Relaxed structures from a DFT study of Mg on Si's site at the Lomer edge dislocation in Si (Fd-3m)

They can include metastable forms and reference structures, such as a clean host or a free molecule. Learned potentials proposed many of the starting structures, and made any amorphous part.

The defect in the dipole's cell (MgSi559, net moment 2 μB), relaxed in r2SCAN with forces of up to 0.17 eV/Å left:
560
Lattice="19.118 -19.3038 -1.9265 19.1181 19.3038 1.9234 0 0 15.3992" pbc="T T T"
Si 19.201 -17.256 -0.002
Si 21.218 -15.874 -0.002
Si 17.391 -15.849 -0.003
Si 19.649 -11.757 -0.001
Si 23.494 -11.776 0.023
Si 15.897 -11.699 0.006
Si 12.141 -11.551 -0.005
Si 21.597 -10.396 0.011
Si 25.451 -10.375 0
Si 10.205 -10.29 -0.001
Si 14.072 -10.286 -0.005
Si 17.797 -10.342 0.014
Si 8.275 -6.473 -0.001
Si 12.118 -6.467 -0.002
Si 15.836 -6.292 0.005
Si 23.374 -6.179 -0.009
Si 27.344 -6.036 -0.003
Si 31.272 -6.035 -0.002
Si 10.195 -5.237 -0.001
Si 6.491 -5.025 -0.001
Si 13.9 -5.017 -0.002
Si 21.387 -4.782 0.029
Si 17.534 -4.733 0.043
Si 25.27 -4.747 -0.002
Si 33.335 -4.741 -0.002
Si 29.307 -4.573 -0.001
Si 9.002 -1.247 -0.001
Si 11.382 -1.241 -0.001
Si 5.412 -0.769 -0.001
Si 1.541 -0.714 -0.001
Si 14.96 -0.743 0
Si 18.843 -0.698 0.004
Si 22.72 -0.661 0.003
Si 35.904 -0.671 -0.004
Si 26.662 -0.543 -0.001
Si 31.961 -0.547 -0.003
Si 19.458 -6.046 0.127
Si 18.849 -18.598 1.923
Si 17.583 -14.495 1.924
Si 21.401 -14.508 1.926
Si 23.414 -13.167 1.938
Si 19.536 -13.119 1.924
Si 15.825 -13.008 1.93
Si 10.2 -9.01 1.924
Si 14.057 -9.005 1.922
Si 17.79 -8.973 1.918
Si 21.546 -8.953 1.906
Si 25.445 -8.935 1.922
Si 29.309 -8.925 1.923
Si 8.266 -7.747 1.924
Si 12.132 -7.744 1.922
Si 15.899 -7.616 1.921
Si 23.464 -7.57 1.922
Si 19.625 -7.538 1.927
Si 27.371 -7.482 1.923
Si 10.194 -3.992 1.924
Si 6.583 -3.725 1.924
Si 13.807 -3.711 1.922
Si 21.232 -3.405 1.938
Si 25.159 -3.341 1.923
Si 33.462 -3.344 1.922
Si 29.311 -3.11 1.923
Si 8.504 -2.48 1.923
Si 11.88 -2.475 1.924
Si 4.987 -2.102 1.925
Si 15.37 -2.051 1.944
Si 19.196 -2.04 1.931
Si 23.068 -1.995 1.939
Si 35.569 -2.023 1.921
Si 27.055 -1.895 1.923
Si 31.567 -1.897 1.922
Si 7.941 1.891 1.924
Si 12.44 1.905 1.925
Si 3.941 2.015 1.925
Si 16.447 2.029 1.926
Si 20.308 2.061 1.927
Si 24.107 2.102 1.926
Si 34.522 2.094 1.921
Si 27.628 2.481 1.922
Si 31.003 2.476 1.921
Si 10.191 3.115 1.925
Si 6.047 3.336 1.925
Si 14.34 3.348 1.926
Si 18.29 3.442 1.927
Si 22.121 3.465 1.927
Si 25.706 3.725 1.924
Si 32.927 3.719 1.919
Si 29.319 3.995 1.921
Si 8.26 7.483 1.926
Si 12.132 7.486 1.925
Si 16.038 7.573 1.925
Si 19.882 7.565 1.925
Si 23.617 7.625 1.924
Si 27.389 7.749 1.923
Si 10.196 8.928 1.925
Si 14.058 8.936 1.925
Si 17.957 8.958 1.925
Si 21.727 8.985 1.924
Si 25.463 9.01 1.924
Si 23.682 12.992 1.923
Si 16.111 13.136 1.924
Si 19.977 13.108 1.924
Si 18.112 14.496 1.923
Si 21.929 14.486 1.923
Si 17.344 -3.394 1.953
Si 19.2 -17.257 3.849
Si 21.217 -15.876 3.849
Si 17.391 -15.85 3.848
Si 15.897 -11.682 3.844
Si 19.631 -11.741 3.843
Si 23.467 -11.736 3.845
Si 12.132 -11.555 3.848
Si 25.446 -10.369 3.848
Si 10.2 -10.29 3.849
Si 14.056 -10.292 3.846
Si 17.786 -10.318 3.838
Si 21.55 -10.341 3.838
Si 8.276 -6.473 3.849
Si 12.12 -6.469 3.847
Si 15.828 -6.302 3.846
Si 23.393 -6.166 3.848
Si 27.347 -6.034 3.848
Si 31.272 -6.034 3.848
Si 10.197 -5.239 3.848
Si 6.492 -5.026 3.849
Si 13.9 -5.016 3.846
Si 17.576 -4.801 3.843
Si 21.393 -4.801 3.849
Si 25.284 -4.738 3.849
Si 33.336 -4.742 3.847
Si 29.309 -4.572 3.848
Si 9 -1.248 3.849
Si 11.381 -1.239 3.849
Si 5.412 -0.769 3.85
Si 1.541 -0.714 3.849
Si 35.904 -0.671 3.846
Si 26.664 -0.542 3.849
Si 31.961 -0.547 3.847
Si 3.604 0.663 3.85
Si 34.096 0.762 3.846
Si 28.123 1.246 3.847
Si 30.505 1.243 3.846
Si 10.192 4.577 3.85
Si 18.112 4.814 3.85
Si 25.613 5.027 3.849
Si 33.014 5.014 3.848
Si 29.319 5.241 3.846
Si 12.155 6.039 3.85
Si 23.685 6.313 3.85
Si 27.398 6.475 3.848
Si 31.242 6.476 3.845
Si 17.956 10.348 3.849
Si 21.725 10.32 3.849
Si 25.46 10.294 3.848
Si 14.056 10.371 3.849
Si 16.037 11.734 3.849
Si 19.88 11.741 3.849
Si 23.615 11.68 3.848
Si 12.129 11.822 3.849
Si 22.118 15.841 3.848
Si 18.292 15.866 3.848
Si 20.309 17.247 3.847
Si 19.528 -6.189 3.854
Si 14.949 -0.733 3.862
Si 18.845 -0.697 3.853
Si 22.724 -0.648 3.86
Si 7.546 0.542 3.85
Si 12.823 0.563 3.856
Si 16.777 0.678 3.853
Si 20.657 0.722 3.855
Si 24.536 0.778 3.857
Si 6.183 4.72 3.86
Si 14.216 4.746 3.85
Si 21.93 4.821 3.851
Si 8.233 6.035 3.851
Si 16.109 6.171 3.85
Si 19.978 6.199 3.85
Si 18.849 -18.602 5.771
Si 17.582 -14.489 5.77
Si 21.396 -14.5 5.771
Si 19.533 -13.109 5.769
Si 23.394 -13.136 5.771
Si 15.828 -12.997 5.767
Si 10.2 -9.01 5.773
Si 14.055 -9.006 5.771
Si 17.786 -8.983 5.765
Si 21.55 -8.957 5.771
Si 25.445 -8.934 5.774
Si 29.309 -8.925 5.773
Si 8.266 -7.747 5.774
Si 12.132 -7.744 5.772
Si 15.899 -7.618 5.769
Si 19.629 -7.558 5.767
Si 23.466 -7.568 5.774
Si 27.371 -7.482 5.774
Si 10.196 -3.993 5.772
Si 6.583 -3.727 5.774
Si 13.804 -3.715 5.771
Si 17.38 -3.448 5.768
Si 21.21 -3.432 5.777
Si 25.16 -3.34 5.775
Si 33.462 -3.344 5.772
Si 29.311 -3.111 5.773
Si 8.504 -2.483 5.772
Si 11.881 -2.474 5.773
Si 4.987 -2.103 5.774
Si 15.392 -2.082 5.771
Si 19.195 -2.046 5.777
Si 23.054 -2.015 5.777
Si 35.568 -2.024 5.771
Si 27.055 -1.893 5.774
Si 31.566 -1.897 5.772
Si 7.944 1.887 5.778
Si 12.431 1.913 5.774
Si 3.941 2.014 5.776
Si 16.447 2.033 5.775
Si 20.306 2.065 5.777
Si 24.109 2.109 5.778
Si 34.522 2.094 5.771
Si 27.627 2.481 5.772
Si 31 2.473 5.773
Si 10.187 3.119 5.775
Si 6.051 3.329 5.781
Si 14.337 3.349 5.775
Si 18.289 3.446 5.776
Si 22.121 3.467 5.778
Si 25.708 3.73 5.776
Si 32.923 3.715 5.773
Si 29.318 3.994 5.772
Si 8.255 7.485 5.775
Si 12.128 7.487 5.775
Si 16.036 7.573 5.775
Si 19.88 7.566 5.775
Si 23.615 7.625 5.774
Si 27.385 7.749 5.773
Si 10.191 8.929 5.774
Si 14.055 8.937 5.775
Si 17.955 8.958 5.775
Si 21.725 8.986 5.774
Si 25.46 9.011 5.773
Si 23.682 12.992 5.772
Si 16.11 13.136 5.774
Si 19.977 13.107 5.773
Si 18.112 14.495 5.773
Si 21.929 14.485 5.773
Si 19.2 -17.258 7.694
Si 17.391 -15.851 7.692
Si 21.217 -15.877 7.692
Si 15.895 -11.684 7.691
Si 19.63 -11.743 7.696
Si 23.468 -11.738 7.699
Si 12.131 -11.555 7.697
Si 25.445 -10.369 7.699
Si 10.2 -10.29 7.698
Si 14.055 -10.292 7.695
Si 17.784 -10.322 7.689
Si 21.55 -10.343 7.702
Si 8.276 -6.473 7.699
Si 12.118 -6.469 7.697
Si 15.825 -6.303 7.693
Si 19.524 -6.19 7.679
Si 23.393 -6.168 7.702
Si 27.346 -6.035 7.7
Si 31.272 -6.035 7.698
Si 10.196 -5.238 7.698
Si 6.491 -5.026 7.699
Si 13.899 -5.015 7.697
Si 17.573 -4.801 7.695
Si 21.392 -4.805 7.707
Si 25.283 -4.738 7.7
Si 33.335 -4.741 7.697
Si 29.309 -4.572 7.699
Si 9.002 -1.254 7.698
Si 11.381 -1.241 7.698
Si 5.413 -0.772 7.699
Si 1.541 -0.717 7.698
Si 14.95 -0.735 7.682
Si 18.842 -0.7 7.699
Si 22.718 -0.657 7.696
Si 35.902 -0.673 7.695
Si 26.661 -0.544 7.7
Si 31.96 -0.548 7.697
Si 7.55 0.534 7.698
Si 12.823 0.562 7.691
Si 3.605 0.659 7.698
Si 16.776 0.678 7.698
Si 20.655 0.719 7.7
Si 24.531 0.772 7.701
Si 34.095 0.761 7.695
Si 28.118 1.245 7.698
Si 30.499 1.238 7.695
Si 10.19 4.578 7.7
Si 6.169 4.738 7.698
Si 14.215 4.746 7.7
Si 18.111 4.814 7.701
Si 21.929 4.822 7.702
Si 25.612 5.028 7.701
Si 33.018 5.021 7.693
Si 29.317 5.239 7.697
Si 8.228 6.038 7.7
Si 12.153 6.04 7.7
Si 16.108 6.172 7.7
Si 19.977 6.2 7.7
Si 23.684 6.314 7.7
Si 27.397 6.475 7.699
Si 31.238 6.473 7.695
Si 17.955 10.348 7.699
Si 21.725 10.321 7.699
Si 25.46 10.294 7.698
Si 14.056 10.372 7.7
Si 16.037 11.734 7.699
Si 19.879 11.741 7.699
Si 23.615 11.68 7.698
Si 12.128 11.822 7.699
Si 22.119 15.84 7.698
Si 18.291 15.865 7.698
Si 20.309 17.246 7.697
Si 18.849 -18.598 9.621
Si 17.582 -14.498 9.616
Si 21.401 -14.51 9.615
Si 23.414 -13.167 9.605
Si 19.536 -13.121 9.615
Si 15.819 -13.016 9.602
Si 10.199 -9.01 9.623
Si 14.054 -9.006 9.619
Si 17.78 -8.982 9.61
Si 21.549 -8.959 9.637
Si 25.445 -8.936 9.626
Si 29.309 -8.925 9.624
Si 8.266 -7.747 9.624
Si 12.131 -7.743 9.623
Si 15.897 -7.615 9.618
Si 19.621 -7.554 9.602
Si 23.464 -7.571 9.627
Si 27.37 -7.483 9.625
Si 10.194 -3.994 9.624
Si 6.583 -3.726 9.624
Si 13.804 -3.711 9.622
Si 17.34 -3.395 9.583
Si 21.217 -3.42 9.623
Si 25.157 -3.344 9.628
Si 33.461 -3.344 9.622
Si 29.31 -3.111 9.624
Si 8.503 -2.482 9.624
Si 11.878 -2.475 9.623
Si 4.987 -2.103 9.624
Si 15.368 -2.051 9.601
Si 19.192 -2.042 9.627
Si 23.06 -2.006 9.623
Si 35.568 -2.024 9.621
Si 27.053 -1.896 9.626
Si 31.565 -1.897 9.622
Si 7.945 1.886 9.619
Si 12.441 1.904 9.622
Si 3.941 2.013 9.62
Si 16.446 2.029 9.624
Si 20.306 2.06 9.626
Si 24.105 2.102 9.627
Si 34.521 2.093 9.618
Si 27.626 2.48 9.623
Si 30.998 2.471 9.618
Si 10.192 3.114 9.623
Si 6.051 3.329 9.615
Si 14.34 3.348 9.624
Si 18.289 3.443 9.624
Si 22.119 3.464 9.626
Si 25.704 3.724 9.624
Si 32.92 3.712 9.613
Si 29.317 3.994 9.622
Si 8.254 7.485 9.625
Si 12.128 7.487 9.625
Si 16.036 7.573 9.625
Si 19.88 7.566 9.625
Si 23.615 7.626 9.624
Si 27.385 7.75 9.623
Si 10.191 8.929 9.625
Si 14.055 8.937 9.625
Si 17.955 8.958 9.625
Si 21.725 8.986 9.624
Si 25.46 9.011 9.623
Si 23.682 12.992 9.623
Si 16.11 13.136 9.624
Si 19.976 13.107 9.624
Si 18.112 14.495 9.623
Si 21.929 14.485 9.623
Si 19.445 -6.034 11.367
Si 19.2 -17.256 11.545
Si 21.218 -15.874 11.544
Si 17.391 -15.85 11.544
Si 19.648 -11.761 11.539
Si 23.493 -11.778 11.52
Si 15.886 -11.711 11.524
Si 12.139 -11.551 11.548
Si 17.785 -10.361 11.506
Si 21.595 -10.398 11.533
Si 25.45 -10.375 11.549
Si 10.204 -10.29 11.548
Si 14.069 -10.287 11.547
Si 8.275 -6.473 11.549
Si 12.116 -6.469 11.548
Si 15.829 -6.295 11.536
Si 31.272 -6.035 11.548
Si 10.194 -5.237 11.549
Si 6.491 -5.026 11.549
Si 13.896 -5.015 11.547
Si 17.523 -4.729 11.503
Si 33.335 -4.741 11.547
Si 29.306 -4.573 11.549
Si 9.001 -1.247 11.547
Si 11.382 -1.241 11.548
Si 5.412 -0.769 11.548
Si 1.541 -0.714 11.548
Si 14.96 -0.743 11.546
Si 35.903 -0.671 11.545
Si 31.96 -0.547 11.547
Si 7.546 0.542 11.547
Si 12.83 0.557 11.548
Si 3.604 0.663 11.547
Si 16.778 0.678 11.549
Si 34.095 0.762 11.544
Si 28.121 1.245 11.548
Si 30.503 1.242 11.547
Si 10.194 4.575 11.548
Si 6.183 4.719 11.537
Si 14.217 4.745 11.549
Si 18.112 4.812 11.55
Si 25.612 5.026 11.549
Si 33.009 5.009 11.537
Si 29.318 5.241 11.547
Si 8.233 6.034 11.547
Si 12.155 6.038 11.549
Si 16.11 6.171 11.549
Si 19.977 6.198 11.55
Si 23.684 6.312 11.549
Si 27.397 6.474 11.547
Si 31.241 6.475 11.546
Si 17.956 10.348 11.549
Si 21.725 10.32 11.549
Si 25.46 10.294 11.548
Si 14.056 10.371 11.55
Si 16.037 11.734 11.549
Si 19.88 11.741 11.549
Si 23.615 11.68 11.548
Si 12.128 11.821 11.55
Si 22.118 15.84 11.548
Si 18.291 15.865 11.548
Si 20.309 17.246 11.547
Si 23.377 -6.186 11.563
Si 27.343 -6.037 11.551
Si 21.388 -4.795 11.552
Si 25.27 -4.748 11.554
Si 18.842 -0.699 11.551
Si 22.718 -0.662 11.553
Si 26.662 -0.543 11.55
Si 20.655 0.718 11.551
Si 24.529 0.769 11.552
Si 21.93 4.82 11.55
Si 17.658 -9.122 13.449
Si 18.849 -18.598 13.471
Si 17.584 -14.496 13.47
Si 21.401 -14.506 13.471
Si 19.536 -13.119 13.47
Si 23.403 -13.147 13.472
Si 15.836 -12.997 13.468
Si 21.64 -9.102 13.471
Si 10.201 -9.011 13.473
Si 14.068 -8.997 13.47
Si 25.467 -8.935 13.475
Si 29.323 -8.926 13.473
Si 8.267 -7.747 13.474
Si 12.134 -7.743 13.473
Si 15.923 -7.595 13.47
Si 23.467 -7.612 13.478
Mg 19.687 -7.491 13.46
Si 27.389 -7.487 13.474
Si 10.195 -3.991 13.473
Si 6.584 -3.724 13.474
Si 13.805 -3.714 13.473
Si 17.368 -3.427 13.475
Si 21.201 -3.431 13.484
Si 25.152 -3.344 13.475
Si 33.461 -3.344 13.472
Si 29.308 -3.112 13.473
Si 8.504 -2.479 13.473
Si 11.881 -2.474 13.473
Si 4.987 -2.101 13.474
Si 15.386 -2.073 13.472
Si 19.192 -2.04 13.478
Si 23.047 -2.019 13.477
Si 35.568 -2.023 13.471
Si 27.05 -1.896 13.474
Si 31.565 -1.897 13.472
Si 7.941 1.891 13.473
Si 12.441 1.905 13.474
Si 3.94 2.015 13.472
Si 16.448 2.03 13.475
Si 20.308 2.06 13.476
Si 24.107 2.104 13.475
Si 34.522 2.094 13.469
Si 27.627 2.481 13.472
Si 31.003 2.476 13.472
Si 10.191 3.115 13.474
Si 6.047 3.336 13.471
Si 14.34 3.348 13.475
Si 18.291 3.442 13.475
Si 22.12 3.464 13.476
Si 25.706 3.726 13.474
Si 32.926 3.718 13.469
Si 29.318 3.995 13.472
Si 8.259 7.482 13.473
Si 12.132 7.486 13.474
Si 16.038 7.572 13.474
Si 19.881 7.564 13.475
Si 23.617 7.625 13.473
Si 27.387 7.749 13.472
Si 10.195 8.927 13.474
Si 14.058 8.936 13.474
Si 17.957 8.957 13.474
Si 21.727 8.985 13.474
Si 25.462 9.01 13.473
Si 23.682 12.992 13.473
Si 16.11 13.136 13.474
Si 19.977 13.108 13.474
Si 18.112 14.495 13.473
Si 21.929 14.485 13.473
Si 7.547 0.542 15.398
Si 12.831 0.557 15.399
Si 3.605 0.663 15.398
Si 16.779 0.678 15.4
Si 20.657 0.718 15.402
Si 24.53 0.77 15.4
Si 34.096 0.762 15.395
Si 28.122 1.245 15.396
Si 30.504 1.242 15.396
Si 10.192 4.576 15.399
Si 6.173 4.731 15.398
Si 14.217 4.745 15.4
Si 18.112 4.812 15.4
Si 21.931 4.82 15.4
Si 25.614 5.027 15.398
Si 33.023 5.021 15.394
Si 29.322 5.242 15.396
Si 8.231 6.036 15.399
Si 12.155 6.039 15.399
Si 16.11 6.171 15.4
Si 19.978 6.198 15.4
Si 23.686 6.312 15.399
Si 27.4 6.475 15.398
Si 31.245 6.476 15.395
Si 17.959 10.348 15.399
Si 21.727 10.32 15.398
Si 25.461 10.294 15.398
Si 14.063 10.371 15.399
Si 16.041 11.734 15.399
Si 19.882 11.741 15.398
Si 23.616 11.68 15.398
Si 12.137 11.821 15.399
Si 22.118 15.841 15.398
Si 18.291 15.866 15.398
Si 20.309 17.247 15.397
